Relaxed structures: amorphous Al48Si47Ti5 oxide

A learned potential made each cell by melting and quenching, and set its density. DFT then relaxed only the atoms.

A cell of the glass (Al14O51Si14Ti), relaxed in r2SCAN:
80
Lattice="10.2965 0 0 0 10.2965 0 0 0 10.2965" pbc="T T T"
O 9.252 2.757 0.014
O 4.351 2.284 0.471
O 6.342 4.013 0.455
O 5.559 7.649 0.481
Si 6.951 8.515 0.598
Si 5.953 2.499 0.821
O 8.192 7.443 0.8
O 0.446 6.776 0.878
Al 2.408 6.38 1.16
Si 9.634 2.587 1.595
O 0.925 2.412 1.752
O 6.871 9.49 1.854
O 2.915 4.932 1.953
O 8.868 1.248 2.252
O 9.081 3.939 2.338
O 6.232 2.083 2.402
Si 0.332 7.461 2.456
O 2.002 7.493 2.535
O 2.54 0.012 2.595
O 10.054 8.921 2.566
Al 1.985 1.574 2.85
Al 7.139 0.534 2.885
Si 3.468 4.319 3.324
O 9.909 6.324 3.304
Al 9.731 0.09 3.416
O 3.384 2.618 3.435
O 5.121 4.273 3.511
Al 2.637 8.903 3.559
Si 9.182 4.906 3.652
Al 5.247 2.385 3.928
O 4.298 8.593 3.991
O 0.597 1.26 4.088
O 5.688 0.606 4.217
O 8.195 0.013 4.323
O 7.752 5.207 4.302
O 2.887 4.964 4.639
O 10.185 4.125 4.669
Al 6.18 4.826 4.843
O 1.465 8.891 4.866
Si 5.02 9.577 5.003
Ti 0.092 2.501 5.401
O 6.182 3.099 5.443
O 6.278 8.797 5.815
O 5.302 5.894 5.983
Al 7.68 10.004 6.019
O 8.809 2.148 6.123
Al 3.404 5.639 6.142
O 4.099 10.198 6.139
O 2.896 7.244 6.28
Si 1.595 8.195 6.336
O 1.533 2.533 6.462
O 0.221 7.318 6.574
Al 7.237 2.525 6.799
O 8.954 9.343 6.91
Al 6.081 7.238 6.972
O 6.866 0.843 7.232
O 7.801 6.988 7.181
O 2.749 4.683 7.446
Si 9.187 7.826 7.366
O 1.965 9.205 7.575
Al 3.652 9.555 7.677
Si 1.806 3.445 7.773
O 4.784 8.127 8.144
O 7.765 3.666 8.207
O 0.288 3.833 8.301
O 5.164 3.053 8.355
O 5.656 5.943 8.71
O 4.475 0.519 8.773
O 2.551 2.458 8.846
Al 6.375 0.379 8.895
O 9.67 7.734 8.932
Si 9.202 3.848 9.13
Al 6.206 4.308 9.054
Si 4.086 2.116 9.162
O 7.068 9.204 9.436
Si 4.763 7.093 9.488
O 8.991 5.314 9.765
O 3.29 6.739 10.026
O 6.734 1.48 10.164
Si 9.358 6.82 10.181

A cell of the glass (Al14O51Si13Ti2), relaxed in r2SCAN:
80
Lattice="10.2701 0 0 0 10.2701 0 0 0 10.2701" pbc="T T T"
O 8.005 4.359 0.028
Si 7.362 2.862 0.076
Si 9.117 5.513 0.158
O 5.018 5.798 0.193
Al 1.714 4.348 0.62
O 5.931 3.005 0.779
Al 4.754 4.273 0.826
O 8.433 1.836 0.877
Al 8.597 0.034 1.014
Si 1.443 9.665 0.997
O 5.185 8.314 1.255
O 0.129 0.305 1.37
O 1.326 8.083 1.406
O 2.254 5.565 1.714
O 1.465 3.016 1.827
O 8.909 5.97 1.763
O 2.654 10.227 1.88
Ti 10.111 2.16 2.275
Si 2.013 6.975 2.338
O 7.99 9.815 2.52
O 4.282 3.961 2.564
O 9.16 3.578 2.797
Si 4.992 8.268 2.793
Si 8.366 5 2.945
O 6.783 4.713 3.03
Al 2.747 3.239 3.13
O 3.453 7.485 3.133
Si 3.263 0.174 3.358
O 4.716 9.757 3.422
O 3.259 1.702 3.668
Si 5.58 3.788 3.656
O 1.157 6.894 3.729
O 6.219 7.767 3.698
O 5.996 2.261 3.845
O 0.389 1.669 3.923
Al 7.479 8.96 3.869
O 8.873 5.589 4.403
O 2.394 9.543 4.483
O 1.914 3.733 4.59
Al 2.496 7.72 4.754
O 4.936 4.507 4.941
O 8.837 8.266 4.881
Al 10.073 6.944 4.975
Si 1.053 2.511 5.202
Al 6.327 1.465 5.366
O 7.346 10.139 5.36
O 3.212 6.608 5.909
O 1.079 8.02 5.868
O 1.983 1.372 6.009
Al 1.312 9.82 5.982
O 7.256 2.78 6.08
Ti 9.026 4.444 6.095
Si 8.651 9.396 6.139
O 9.945 0.046 6.217
O 4.776 0.99 6.153
O 10.163 3.021 6.186
Al 4.083 5.082 6.297
O 0.143 5.771 6.322
Si 3.392 1.023 6.93
Al 1.711 6.298 7.056
O 2.685 9.763 7.284
O 2.637 4.749 7.4
O 7.978 4.841 7.399
O 8.419 8.513 7.438
Al 6.753 3.54 7.566
O 5.072 4.216 7.612
O 3.346 1.98 8.176
O 1.685 7.436 8.348
Al 3.567 3.661 8.446
Si 2.567 8.72 8.684
O 7.127 2.417 8.826
Si 8.108 8.091 9.008
O 6.596 7.682 9.062
O 4.01 8.321 9.11
O 9.012 6.8 9.478
O 1.759 9.722 9.698
O 8.528 9.356 9.895
Al 5.207 7.439 10.024
O 0.267 4.796 10.148
O 3.226 3.844 10.151

A cell of the glass (Al14O51Si14Ti), relaxed in r2SCAN:
80
Lattice="10.2965 0 0 0 10.2965 0 0 0 10.2965" pbc="T T T"
Al 2.465 3.857 0.003
O 8.838 8.363 0.035
O 3.953 4.778 0.326
Ti 5.269 5.935 0.29
Si 8.458 1.808 0.376
O 10.06 2.006 0.732
O 8.898 5.292 0.702
O 5.52 9.933 1.104
Al 4.21 8.901 1.386
O 2.548 9.429 1.367
Al 8.767 8.376 1.736
O 1.833 3.51 1.763
O 7.73 1.569 1.907
O 6.261 5.913 2.026
Si 0.614 2.399 2.068
Al 8.13 5.493 2.151
Al 6.539 0.235 2.264
O 0.001 8.973 2.358
Si 1.452 9.724 2.449
O 1.241 1.009 2.705
O 2.375 6.291 2.705
O 8.933 6.927 2.841
O 7.762 9.359 2.832
O 7.319 4.01 2.971
O 4.431 4.208 3.043
Al 2.713 4.57 2.952
O 4.301 8.04 2.955
O 9.892 3.068 3.104
Si 5.866 4.823 3.255
Al 8.277 2.553 3.405
Si 2.968 7.475 3.601
O 5.759 0.474 3.78
O 1.799 8.685 3.775
Al 10.185 7.78 3.866
O 1.979 4.48 4.51
Al 8.005 9.833 4.562
O 8.311 1.309 4.684
O 6.137 5.386 4.723
O 9.282 8.727 5.09
O 0.373 6.698 5.203
O 2.86 6.966 5.248
Si 5.326 0.072 5.271
Si 1.638 5.66 5.499
O 4 9.515 5.524
O 8.222 3.86 5.613
O 6.672 9.371 5.702
O 5.254 1.496 6.014
Si 7.026 4.934 6.052
Al 8.674 2.218 6.289
Al 2.848 8.543 6.353
O 7.386 6.429 6.631
O 1.174 9.249 6.566
Al 10.049 8.032 6.672
O 10.156 1.394 6.756
O 5.993 4.007 6.938
O 1.464 5.047 6.947
Al 7.044 8.113 7.051
Si 5.897 2.384 7.229
O 7.398 1.84 7.387
Si 0.888 0.39 7.458
O 2.369 1.003 7.64
O 8.608 8.817 7.687
O 3.358 7.929 7.858
O 0.249 7.009 7.977
O 5.898 8.497 8.24
O 9.343 4.688 8.258
Si 0.496 5.428 8.255
O 4.809 2.137 8.4
Si 3.482 1.296 8.827
Si 4.43 8.587 8.842
O 0.244 10.042 8.828
Si 9.047 9.472 9.183
O 3.957 10.087 9.246
O 1.379 4.909 9.497
O 6.556 5.505 9.524
Al 8.191 4.655 9.571
O 8.254 0.455 9.81
O 2.743 2.194 9.918
O 7.752 3.025 9.983
O 4.46 7.713 10.293

A cell of the glass (Al14O51Si13Ti2), relaxed in r2SCAN:
80
Lattice="10.2701 0 0 0 10.2701 0 0 0 10.2701" pbc="T T T"
O 1.529 4.486 0.119
O 7.777 6.125 0.299
Al 7.165 1.981 0.433
Ti 3.909 8.143 0.535
Al 1.357 2.854 0.645
O 3.365 9.917 0.934
O 2.051 7.503 0.961
O 6.784 3.668 1.13
Al 0.427 8.151 1.095
Al 8.674 10.034 1.105
O 2.921 2.003 1.194
O 7.77 8.454 1.251
O 7.45 0.846 1.886
Al 8.338 6.23 2.016
O 0.36 2.857 2.095
O 4.49 7.771 2.116
Si 3.229 0.717 2.186
O 9.884 7.021 2.216
O 10.106 9.647 2.337
O 8.688 4.574 2.764
O 6.736 6.139 2.766
O 4.602 0.826 2.932
Al 6.865 4.255 2.951
O 2.089 0.21 3.247
Al 6.294 0.816 3.217
Si 10.168 3.852 3.267
Al 5.695 7.511 3.355
O 6.455 2.643 3.558
O 0.913 5.088 3.573
Si 0.701 9.826 3.72
Al 0.224 6.638 3.874
O 6.289 9.128 3.912
O 0.682 8.318 4.497
O 9.859 3.032 4.63
O 6.088 4.443 4.841
O 5.057 6.855 4.797
O 9.125 6.322 4.877
O 6.721 0.954 5.009
O 0.15 0.303 5.092
Si 6.164 2.689 5.238
Si 6.807 9.642 5.417
O 8.271 9.1 5.565
O 4.648 2.339 5.733
Al 0.317 1.999 5.785
Si 5.661 5.748 5.759
O 1.997 2.073 6.107
Al 9.886 9.007 6.068
Si 8.668 6.188 6.396
O 7.188 2.927 6.498
O 7.047 6.307 6.489
O 3.575 10.217 6.461
Si 3.453 1.609 6.574
O 6.018 9.497 6.81
O 4.568 5.276 6.879
O 9.047 4.771 7.126
O 9.626 7.411 7.088
O 9.549 2.115 7.373
O 4.439 7.655 7.445
Si 4.525 9.259 7.402
Si 8.372 3.329 7.495
O 10.108 9.633 7.811
O 3.65 1.955 8.166
Si 4.53 6.213 8.235
Si 9.675 8.214 8.722
Al 9.93 0.95 8.874
O 8.04 8.096 8.891
O 4.13 9.693 8.923
O 7.788 3.427 9.023
O 5.695 5.492 9.084
O 3.321 6.463 9.317
O 0.309 7.04 9.461
Ti 3.908 1.123 9.743
O 0.975 1.658 9.691
Al 6.911 4.674 9.936
O 8.498 0.986 9.972
Al 1.747 6.112 10.03
O 5.554 1.531 10.139
O 5.635 7.901 10.051
Si 7.202 7.687 10.206
O 9.933 9.218 10.189

A cell of the glass (Al14O51Si14Ti), relaxed in r2SCAN:
80
Lattice="10.2965 0 0 0 10.2965 0 0 0 10.2965" pbc="T T T"
O 1.97 2.47 0.014
Al 3.136 1.086 0.163
Si 4.822 3.852 0.212
O 10.139 6.71 0.373
O 1.702 9.983 0.487
O 6.963 0.54 0.61
O 4.602 2.271 0.718
Si 0.111 0.005 0.812
Al 8.75 7.657 0.876
O 0.247 4.14 0.995
Si 1.012 2.757 1.326
O 4.329 5 1.285
Si 4.657 6.594 1.367
O 3.996 10.229 1.36
Al 5.52 0.916 1.489
O 0.08 1.434 1.567
O 9.724 9.031 1.599
Al 2.705 9.064 1.692
O 3.228 7.322 1.997
O 5.755 7.158 2.37
O 1.966 2.793 2.631
O 8.507 7.233 2.628
O 8.097 2.696 3.009
O 1.514 8.979 2.974
Al 10.169 7.967 3.097
O 5.839 1.201 3.151
O 6.507 4.882 3.389
Al 7.037 6.547 3.382
O 0.724 6.42 3.502
Al 2.456 6.744 3.65
Si 7.231 1.555 3.825
Si 7.644 3.945 3.979
Si 1.704 2.539 4.247
O 7.984 0.26 4.306
O 1.326 1.003 4.522
O 8.677 5.008 4.533
O 3.242 5.458 4.476
O 0.671 3.654 4.71
O 9.939 8.805 4.718
Al 1.373 9.585 4.697
Al 0.069 5.27 4.82
O 2.439 7.995 4.935
O 7.13 7.477 4.987
O 7.03 2.735 5.079
O 3.116 2.831 5.065
Al 8.228 9.082 5.105
Si 3.515 4.346 5.611
O 5.022 4.25 6.1
O 4.73 8.141 6.088
O 0.278 6.125 6.288
Si 6.275 7.8 6.399
Si 3.137 8.265 6.386
O 2.59 9.834 6.376
O 7.096 9.252 6.518
Al 6.08 3.009 6.616
O 5.241 1.397 6.884
O 2.612 4.683 6.966
Ti 3.267 1.124 7.226
Al 1.521 6.005 7.406
O 2.032 2.28 7.604
O 2.55 7.409 7.579
Al 6.235 0.101 7.657
O 7.138 3.58 7.825
O 6.411 6.955 7.766
O 7.566 0.884 8.291
Al 2.358 3.69 8.605
O 5.581 9.183 8.688
O 3.583 0.6 8.853
O 1.149 5.051 8.973
O 3.968 3.934 9.165
Si 6.113 7.764 9.222
Si 7.657 3.805 9.307
O 8.79 4.964 9.388
O 9.446 0.124 9.831
Si 8.051 0.995 9.797
O 8.428 2.554 9.996
Si 10.213 5.216 10.107
O 4.919 7.111 10.14
O 7.462 7.8 10.082
O 6.394 4.161 10.283

A cell of the glass (Al14O51Si14Ti), relaxed in r2SCAN:
80
Lattice="10.2965 0 0 0 10.2965 0 0 0 10.2965" pbc="T T T"
Si 6.501 0.735 0.075
Al 7.774 3.826 0.069
O 5.869 7.561 0.187
O 1.789 1.553 0.274
O 6.716 2.261 0.742
Al 6.945 6.272 0.662
O 6.171 4.669 0.78
Al 4.743 8.933 1.25
O 6.082 10.036 1.255
O 1.761 7.8 1.409
O 3.424 10.076 1.414
Si 2.702 1.17 1.518
O 8.723 4.039 1.504
Al 5.496 3.278 1.582
O 3.863 2.38 1.856
O 7.659 7.041 2.014
O 4.298 7.965 2.77
O 1.809 1.068 2.93
O 0.584 4.271 2.938
Al 2.502 7.519 2.902
Si 9.273 4.166 2.977
O 5.364 3.75 3.311
Si 7.846 6.855 3.573
Al 3.998 2.608 3.672
O 2.389 6.004 3.688
O 8.621 5.447 3.815
O 8.864 2.855 3.878
O 1.632 8.716 3.955
Si 1.258 0.11 4.095
Si 1.654 4.634 4.105
O 4.712 1.126 4.238
O 6.283 6.504 4.222
O 8.351 8.178 4.323
O 10.003 0.197 4.427
O 2.694 3.434 4.361
Al 5.002 7.795 4.39
Al 5.932 4.748 4.704
O 7.314 0.933 4.862
Al 8.577 9.747 5.035
Si 8.014 2.483 5.179
O 5.945 9.132 5.242
Si 5.718 0.511 5.288
O 0.702 4.749 5.435
O 2.177 0.11 5.465
O 6.917 3.574 5.503
O 3.643 7.983 5.454
Si 2.265 8.76 5.583
O 4.676 5.142 5.814
O 8.864 2.118 6.491
O 1.251 8.201 6.648
O 5.364 0.913 6.787
Al 6.742 8.416 6.835
O 8.142 9.571 6.782
Si 0.826 4.754 7.033
O 7.35 6.831 7.002
O 2.349 5.058 7.399
Ti 4.112 4.803 7.452
O 10.115 5.932 7.592
O 0.461 3.354 7.75
Si 9.486 2.391 7.961
O 4.505 3.103 7.965
O 5.496 8.588 8.021
O 2.954 0.936 8.064
Si 4.458 1.475 8.052
Al 0.649 7.545 8.119
Al 8.507 6.478 8.21
O 10.137 0.89 8.383
Al 8.871 9.809 8.437
O 4.683 6.085 8.631
O 9.311 8.091 8.625
O 8.442 2.976 8.993
Al 1.579 0.678 9.08
Si 4.958 7.574 9.123
O 1.682 6.807 9.279
O 5.227 1.001 9.388
O 1.33 9.261 9.395
O 7.753 0.174 9.542
O 7.966 5.635 9.649
O 3.728 8.287 9.994
Si 2.085 8.047 10.183
